Relaxed crystal structures

Sr2Fe4GeP3 (Amm2), relaxed in r2SCAN:
{"group": "Amm2", "cell": {"a": 5.466, "b": 5.63, "c": 11.791}, "sites": [["Sr", "2a", 0, 0, 0], ["Sr", "2b", 0.5, 0, 0.4984], ["Fe", "8f", 0.2556, 0.2458, 0.7442], ["Ge", "2a", 0, 0, 0.3574], ["P", "2a", 0, 0, 0.6439], ["P", "2b", 0.5, 0, 0.1436], ["P", "2b", 0.5, 0, 0.8486]]}

Sr2Fe4GeP3 (P4mm), relaxed in r2SCAN:
{"group": "P4mm", "cell": {"a": 3.896, "c": 11.978}, "sites": [["Sr", "1a", 0, 0, 0], ["Sr", "1b", 0.5, 0.5, 0.5073], ["Fe", "2c", 0.5, 0, 0.2437], ["Fe", "2c", 0.5, 0, 0.752], ["Ge", "1a", 0, 0, 0.3615], ["P", "1a", 0, 0, 0.6506], ["P", "1b", 0.5, 0.5, 0.1427], ["P", "1b", 0.5, 0.5, 0.8532]]}

SrFe2Ge2 (C2/m), relaxed in r2SCAN:
{"group": "C2/m", "cell": {"a": 11.758, "b": 4.076, "c": 4.111, "beta": 108.71}, "sites": [["Sr", "2a", 0, 0, 0], ["Fe", "4i", 0.2488, 0, 0.7768], ["Ge", "4i", 0.3723, 0, 0.3905]]}

Fe6CoGe (R3m), relaxed in r2SCAN:
{"group": "R3m", "cell": {"a": 4.038, "c": 19.93}, "sites": [["Ge", "3a", 0, 0, 0], ["Fe", "3a", 0, 0, 0.1267], ["Fe", "3a", 0, 0, 0.2512], ["Co", "3a", 0, 0, 0.3766], ["Fe", "3a", 0, 0, 0.4991], ["Fe", "3a", 0, 0, 0.6212], ["Fe", "3a", 0, 0, 0.7477], ["Fe", "3a", 0, 0, 0.8726]]}
